Relaxed structures from a DFT study of SiClOCH(CH2N(CH3)2)(CH3) adsorbed on Ni/Si-terminated NiSi(010) (axes b < a < c)

They can include metastable forms and reference structures, such as a clean host or a free molecule. Learned potentials proposed many of the starting structures, and made any amorphous part.

A slab (C5ClH12NNi40OSi41), relaxed in rev-vdW-DF2 with the first 32 atoms held:
101
Lattice="11.2008 0 0 -5.6004 10.3126 0 0 0 25" pbc="T T F"
Ni 1.742 0.04 6
Ni 7.342 0.04 6
Si -0.473 0.931 6
Si 5.128 0.931 6
Ni 1.058 2.618 6
Ni 6.659 2.618 6
Si 3.273 3.509 6
Si 8.873 3.509 6
Ni 1.742 5.196 6
Ni 7.343 5.196 6
Si -0.473 6.087 6
Si 5.128 6.087 6
Ni 1.058 7.774 6
Ni 6.659 7.774 6
Si -2.328 8.666 6
Si 3.273 8.666 6
Si 2.328 1.647 7.682
Si 7.928 1.647 7.682
Ni -1.058 2.538 7.682
Ni 4.542 2.538 7.682
Si 0.473 4.225 7.682
Si 6.073 4.225 7.682
Ni -1.742 5.117 7.682
Ni 3.858 5.117 7.682
Si -3.273 6.803 7.682
Si 2.328 6.803 7.682
Ni -1.058 7.695 7.682
Ni 4.542 7.695 7.682
Si 0.473 9.382 7.682
Si 6.073 9.382 7.682
Ni -1.742 10.273 7.682
Ni 3.858 10.273 7.682
Ni 1.736 0.035 9.344
Ni 7.364 0.043 9.347
Si 5.167 0.936 9.292
Ni 1.026 2.628 9.336
Ni 6.665 2.636 9.328
Si 3.234 3.528 9.324
Si 5.154 6.104 9.336
Si -0.479 0.916 9.365
Si 8.876 3.54 9.364
Ni 1.721 5.217 9.4
Ni 7.354 5.219 9.409
Si -0.501 6.102 9.396
Ni 1.06 7.783 9.392
Ni 6.667 7.789 9.355
Si -2.337 8.633 9.357
Si 3.292 8.681 9.355
Ni 4.518 2.505 10.926
Ni -1.753 10.291 10.912
Si 7.905 1.609 11.024
Si 2.335 1.656 10.968
Ni -1.103 2.526 11.037
Si 0.418 4.196 11.035
Si 6.024 4.191 11.011
Ni 3.901 5.115 10.983
Si 2.435 6.852 11.025
Ni 4.58 7.708 11.015
Si 0.402 9.418 10.982
Si -3.284 6.84 11.096
Ni -1.103 7.689 11.109
Si 6.101 9.372 11.075
Ni 3.898 10.28 11.094
Ni -1.729 5.134 11.171
Ni 1.822 5.197 12.426
Ni 1.056 7.851 12.446
Ni 6.549 2.591 12.545
Ni 1.106 2.656 12.543
Ni 7.276 5.218 12.525
Ni 7.233 0.08 12.556
Ni 1.768 0.155 12.569
Si 3.262 3.434 12.615
Si 8.651 3.441 12.595
Si 5.06 0.854 12.712
Si -0.379 0.963 12.693
Si -0.258 6.059 12.724
Si 5.171 6.055 12.694
Ni 6.714 7.855 12.69
Si 3.163 8.719 12.693
Si -2.356 8.794 12.663
Si 4.065 7.325 14.329
H 2.134 5.332 14.527
H -2.594 6.178 14.711
H 0.245 3.895 14.846
N -0.492 5.894 14.837
H -1.531 4.058 14.87
H 0.789 7.562 14.975
H -1.652 7.66 15.061
C -0.591 4.475 15.259
C -1.737 6.585 15.27
Cl 5.748 8.231 15.281
C 2.038 5.88 15.498
C 0.673 6.599 15.503
O 3.06 6.887 15.585
H -0.602 4.413 16.359
H -1.89 6.431 16.351
H 0.372 6.813 16.544
H 1.595 4.065 16.646
H 3.31 4.511 16.552
C 2.291 4.912 16.644
H 2.213 5.441 17.606

A slab (C5ClH12NNi40OSi41), relaxed in rev-vdW-DF2 with the first 32 atoms held:
101
Lattice="11.2008 0 0 -5.6004 10.3126 0 0 0 25" pbc="T T F"
Ni 1.742 0.04 6
Ni 7.342 0.04 6
Si -0.473 0.931 6
Si 5.128 0.931 6
Ni 1.058 2.618 6
Ni 6.659 2.618 6
Si 3.273 3.509 6
Si 8.873 3.509 6
Ni 1.742 5.196 6
Ni 7.343 5.196 6
Si -0.473 6.087 6
Si 5.128 6.087 6
Ni 1.058 7.774 6
Ni 6.659 7.774 6
Si -2.328 8.666 6
Si 3.273 8.666 6
Si 2.328 1.647 7.682
Si 7.928 1.647 7.682
Ni -1.058 2.538 7.682
Ni 4.542 2.538 7.682
Si 0.473 4.225 7.682
Si 6.073 4.225 7.682
Ni -1.742 5.117 7.682
Ni 3.858 5.117 7.682
Si -3.273 6.803 7.682
Si 2.328 6.803 7.682
Ni -1.058 7.695 7.682
Ni 4.542 7.695 7.682
Si 0.473 9.382 7.682
Si 6.073 9.382 7.682
Ni -1.742 10.273 7.682
Ni 3.858 10.273 7.682
Ni 1.748 0.047 9.343
Ni 7.349 0.061 9.337
Si 5.147 0.929 9.334
Si 3.23 3.523 9.32
Si 5.176 6.09 9.309
Si 3.248 8.692 9.312
Si -0.504 0.964 9.377
Ni 1.027 2.635 9.366
Ni 6.68 2.627 9.406
Si 8.896 3.514 9.394
Ni 1.707 5.207 9.392
Ni 7.376 5.205 9.374
Si -0.508 6.075 9.384
Ni 1.033 7.771 9.354
Ni 6.695 7.791 9.371
Si -2.318 8.657 9.356
Ni 4.514 2.541 10.945
Ni 4.564 7.711 10.904
Si 2.368 1.641 10.987
Si 6.008 4.263 10.988
Ni 3.877 5.137 10.959
Si 2.391 6.856 10.985
Si 0.452 9.372 10.967
Si 6.055 9.402 10.998
Ni -1.722 10.243 11.007
Si 7.898 1.573 11.118
Si 0.434 4.213 11.073
Si -3.226 6.818 11.079
Ni -1.069 7.663 11.087
Ni 3.849 10.261 11.053
Ni -1.135 2.559 11.172
Ni -1.716 5.121 11.155
Ni 1.745 0.096 12.516
Ni 1.114 2.641 12.538
Ni 6.542 2.653 12.489
Ni 1.827 5.246 12.475
Ni 7.203 5.279 12.539
Ni 6.656 7.849 12.544
Si -0.345 0.9 12.616
Si 3.242 3.481 12.645
Ni 1.127 7.828 12.61
Si 5.094 0.954 12.693
Si 8.632 3.534 12.737
Si 5.082 6.173 12.676
Si 3.302 8.582 12.67
Ni 1.639 10.262 12.652
Si -0.28 6.081 12.772
Si -2.382 8.736 12.794
Si -0.26 9.112 13.879
O -1.069 5.857 14.235
H -0.131 3.266 14.623
H 9.563 1.281 14.832
H 7.793 1.56 14.795
N 8.972 3.326 14.831
H 1.519 5.055 15.064
H 7.96 5.182 15.13
C 8.746 1.906 15.22
H 6.931 3.723 15.211
C -0.865 3.717 15.318
C -0.625 5.219 15.432
C 7.908 4.144 15.483
C 0.828 5.488 15.806
H 1.011 6.568 15.867
Cl -0.103 9.19 15.996
H -1.267 5.636 16.229
H 8.716 1.829 16.319
H -0.714 3.26 16.312
H 8.037 4.103 16.577
H 1.048 5.04 16.787

A slab (C5ClH12NNi40OSi41), relaxed in rev-vdW-DF2 with the first 32 atoms held:
101
Lattice="11.2008 0 0 -5.6004 10.3126 0 0 0 25" pbc="T T F"
Ni 1.742 0.04 6
Ni 7.342 0.04 6
Si -0.473 0.931 6
Si 5.128 0.931 6
Ni 1.058 2.618 6
Ni 6.659 2.618 6
Si 3.273 3.509 6
Si 8.873 3.509 6
Ni 1.742 5.196 6
Ni 7.343 5.196 6
Si -0.473 6.087 6
Si 5.128 6.087 6
Ni 1.058 7.774 6
Ni 6.659 7.774 6
Si -2.328 8.666 6
Si 3.273 8.666 6
Si 2.328 1.647 7.682
Si 7.928 1.647 7.682
Ni -1.058 2.538 7.682
Ni 4.542 2.538 7.682
Si 0.473 4.225 7.682
Si 6.073 4.225 7.682
Ni -1.742 5.117 7.682
Ni 3.858 5.117 7.682
Si -3.273 6.803 7.682
Si 2.328 6.803 7.682
Ni -1.058 7.695 7.682
Ni 4.542 7.695 7.682
Si 0.473 9.382 7.682
Si 6.073 9.382 7.682
Ni -1.742 10.273 7.682
Ni 3.858 10.273 7.682
Ni 1.761 0.045 9.338
Ni 7.359 0.055 9.285
Si -0.418 0.929 9.298
Si 5.131 0.94 9.343
Si 8.815 3.568 9.306
Si -0.452 6.095 9.334
Ni 1.066 7.783 9.329
Si 3.256 8.626 9.325
Ni 1.092 2.618 9.387
Ni 6.619 2.643 9.355
Si 3.286 3.495 9.389
Ni 1.765 5.195 9.365
Ni 7.309 5.238 9.426
Si 5.103 6.096 9.393
Si -2.334 8.667 9.351
Ni 6.656 7.801 9.457
Ni -1.099 2.55 10.863
Ni 3.834 10.274 10.862
Si 7.942 1.653 10.958
Si 0.417 4.234 10.982
Ni -1.72 5.154 11.024
Ni -1.004 7.724 10.964
Si 0.586 9.413 10.987
Ni -1.661 10.229 10.991
Ni 4.466 2.47 11.122
Si 5.998 4.175 11.066
Ni 3.853 5.112 11.142
Si 2.303 6.821 11.054
Si -3.156 6.913 11.095
Ni 4.483 7.693 11.058
Si 6.004 9.498 11.056
Si 2.221 1.397 11.179
Ni 0.855 2.605 12.511
Si 2.956 3.428 12.508
Ni 1.666 5.236 12.536
Ni 7.383 5.227 12.455
Ni 6.562 7.848 12.461
Ni 7.488 0.13 12.585
Ni 6.712 2.621 12.551
Si 8.848 3.437 12.629
Ni 0.98 7.858 12.637
Si 5.279 0.87 12.726
Si 10.331 1.019 12.726
Si -0.425 6.048 12.712
Si 5.251 6.06 12.732
Si 3.195 8.648 12.655
Ni 1.246 0.094 12.912
Si -1.073 8.913 13.034
Si -3.185 8.551 13.994
H 2.743 5.534 14.614
H 7.45 5.774 14.598
H 4.31 3.735 14.717
N 4.846 5.782 14.816
H 6.063 4.03 14.861
Cl 2.246 0.251 15.007
H 3.274 7.205 14.973
C 5.073 4.364 15.199
C 3.454 6.144 15.193
H 5.567 7.71 15.225
O -3.224 7.625 15.394
C 7.267 6.393 15.511
C 5.755 6.692 15.599
H 4.983 4.261 16.293
H 3.306 5.954 16.269
H -2.295 5.495 16.576
C 7.83 5.662 16.718
H 5.423 6.651 16.652
H 7.343 4.687 16.859
H 7.686 6.265 17.628

A slab (C5ClH12NNi40OSi41), relaxed in rev-vdW-DF2 with the first 32 atoms held:
101
Lattice="11.2008 0 0 -5.6004 10.3126 0 0 0 25" pbc="T T F"
Ni 1.742 0.04 6
Ni 7.342 0.04 6
Si -0.473 0.931 6
Si 5.128 0.931 6
Ni 1.058 2.618 6
Ni 6.659 2.618 6
Si 3.273 3.509 6
Si 8.873 3.509 6
Ni 1.742 5.196 6
Ni 7.343 5.196 6
Si -0.473 6.087 6
Si 5.128 6.087 6
Ni 1.058 7.774 6
Ni 6.659 7.774 6
Si -2.328 8.666 6
Si 3.273 8.666 6
Si 2.328 1.647 7.682
Si 7.928 1.647 7.682
Ni -1.058 2.538 7.682
Ni 4.542 2.538 7.682
Si 0.473 4.225 7.682
Si 6.073 4.225 7.682
Ni -1.742 5.117 7.682
Ni 3.858 5.117 7.682
Si -3.273 6.803 7.682
Si 2.328 6.803 7.682
Ni -1.058 7.695 7.682
Ni 4.542 7.695 7.682
Si 0.473 9.382 7.682
Si 6.073 9.382 7.682
Ni -1.742 10.273 7.682
Ni 3.858 10.273 7.682
Ni 1.718 0.042 9.35
Si 5.162 0.956 9.321
Si 3.266 3.521 9.34
Si 8.845 3.514 9.329
Ni 1.766 5.21 9.33
Si -0.418 6.088 9.309
Si -2.373 8.674 9.296
Ni 7.385 0.034 9.355
Si -0.486 0.917 9.374
Ni 1.056 2.636 9.384
Ni 6.659 2.647 9.369
Ni 7.323 5.214 9.373
Si 5.103 6.112 9.374
Ni 1.101 7.784 9.388
Ni 6.625 7.782 9.363
Si 3.322 8.642 9.415
Ni -1.717 5.128 10.933
Ni -1.069 7.705 10.897
Ni -1.731 10.269 10.928
Si 2.368 1.632 10.99
Si 7.977 1.636 11.015
Ni -1.054 2.563 10.992
Ni 4.529 2.558 11.006
Si 0.466 4.3 11.038
Ni 3.871 5.109 11.037
Si -3.218 6.836 10.987
Si 0.415 9.418 10.959
Si 6.047 4.259 11.079
Si 2.306 6.726 11.102
Si 6.069 9.317 11.062
Ni 3.88 10.233 11.131
Ni 4.485 7.667 11.247
Ni 1.825 0.042 12.512
Ni 7.262 0.086 12.507
Si -0.291 0.955 12.543
Ni 6.666 2.623 12.517
Ni 1.071 2.676 12.477
Ni 7.457 5.258 12.513
Ni 0.949 7.846 12.484
Si 5.133 0.917 12.642
Si 8.804 3.471 12.635
Ni 6.789 7.808 12.591
Si 3.177 3.435 12.655
Ni 1.596 5.25 12.716
Si -0.559 6.131 12.66
Si -2.26 8.622 12.694
Si 5.327 6.071 12.767
Si 3.079 8.664 12.785
Si 4.035 4.824 14.282
O 2.542 5.598 14.582
H 5.622 8.739 14.761
H 10.531 0.072 14.856
H 8.171 0.404 14.875
H 1.432 7.257 14.948
N 3.509 8.815 14.978
H 1.485 9.38 15.334
C 4.857 9.363 15.251
C 2.198 6.67 15.491
C 2.495 9.787 15.461
H 4.337 6.996 15.626
C 3.404 7.558 15.782
Cl 4.851 4.312 16.161
H 5.038 9.387 16.34
H 0.756 5.401 16.461
H 2.68 10.011 16.527
C 1.58 6.071 16.744
H 3.397 7.862 16.844
H 2.323 5.496 17.315
H 1.176 6.869 17.386

A slab (C5ClH12NNi40OSi41), relaxed in rev-vdW-DF2 with the first 32 atoms held:
101
Lattice="11.2008 0 0 -5.6004 10.3126 0 0 0 25" pbc="T T F"
Ni 1.742 0.04 6
Ni 7.342 0.04 6
Si -0.473 0.931 6
Si 5.128 0.931 6
Ni 1.058 2.618 6
Ni 6.659 2.618 6
Si 3.273 3.509 6
Si 8.873 3.509 6
Ni 1.742 5.196 6
Ni 7.343 5.196 6
Si -0.473 6.087 6
Si 5.128 6.087 6
Ni 1.058 7.774 6
Ni 6.659 7.774 6
Si -2.328 8.666 6
Si 3.273 8.666 6
Si 2.328 1.647 7.682
Si 7.928 1.647 7.682
Ni -1.058 2.538 7.682
Ni 4.542 2.538 7.682
Si 0.473 4.225 7.682
Si 6.073 4.225 7.682
Ni -1.742 5.117 7.682
Ni 3.858 5.117 7.682
Si -3.273 6.803 7.682
Si 2.328 6.803 7.682
Ni -1.058 7.695 7.682
Ni 4.542 7.695 7.682
Si 0.473 9.382 7.682
Si 6.073 9.382 7.682
Ni -1.742 10.273 7.682
Ni 3.858 10.273 7.682
Si 5.179 0.943 9.296
Si 3.254 3.544 9.333
Si -0.427 6.082 9.316
Ni 6.627 7.785 9.335
Si -2.387 8.677 9.294
Ni 7.384 0.046 9.362
Ni 1.703 0.054 9.376
Si 10.672 0.928 9.421
Ni 1.027 2.626 9.379
Ni 6.686 2.629 9.359
Si 8.887 3.478 9.376
Ni 1.751 5.222 9.36
Ni 7.34 5.194 9.379
Si 5.12 6.093 9.355
Ni 1.085 7.793 9.366
Si 3.299 8.683 9.377
Ni 4.549 2.539 10.927
Ni -1.08 7.697 10.881
Ni -1.717 10.279 10.901
Si 2.4 1.664 10.955
Si 0.443 4.242 11.042
Si 6.035 4.235 11.032
Ni -1.737 5.122 10.96
Si -3.229 6.845 10.976
Ni 4.515 7.689 11.048
Si 0.424 9.414 10.974
Si 7.924 1.583 11.075
Ni 3.873 5.147 11.056
Si 2.316 6.805 11.097
Si 6.052 9.341 11.055
Ni -1.082 2.503 11.156
Ni 3.901 10.248 11.266
Ni 1.854 0.064 12.453
Ni 6.581 2.623 12.534
Ni 1.137 2.652 12.477
Ni 7.353 5.295 12.5
Ni 0.883 7.841 12.503
Ni 7.217 0.053 12.598
Si 3.246 3.474 12.609
Si 8.678 3.542 12.556
Ni 1.695 5.213 12.629
Si -0.484 6.063 12.647
Ni 6.786 7.834 12.569
Si -2.239 8.658 12.647
Si 5.079 0.885 12.687
Si 5.246 6.105 12.704
Si -0.251 0.912 12.791
Si 3.045 8.591 12.759
Si 3.889 7.034 14.365
H 5.977 8.769 14.433
H 8.675 1.677 14.882
H -1.275 2.964 14.886
N -0.517 0.987 14.959
H 1.597 0.822 15.149
H 0.977 2.484 15.061
H 3.679 9.785 15.23
C 9.642 1.989 15.303
Cl 2.426 5.837 15.312
C 0.785 1.483 15.476
C 5.562 8.787 15.476
C 4.673 10.03 15.633
O 4.69 7.667 15.687
H -4.006 7.672 16.3
H -3.729 9.424 16.326
H 9.557 2.074 16.4
C -4.49 8.645 16.458
H 0.748 1.536 16.577
H 4.551 10.246 16.712
H 6.33 8.684 17.49
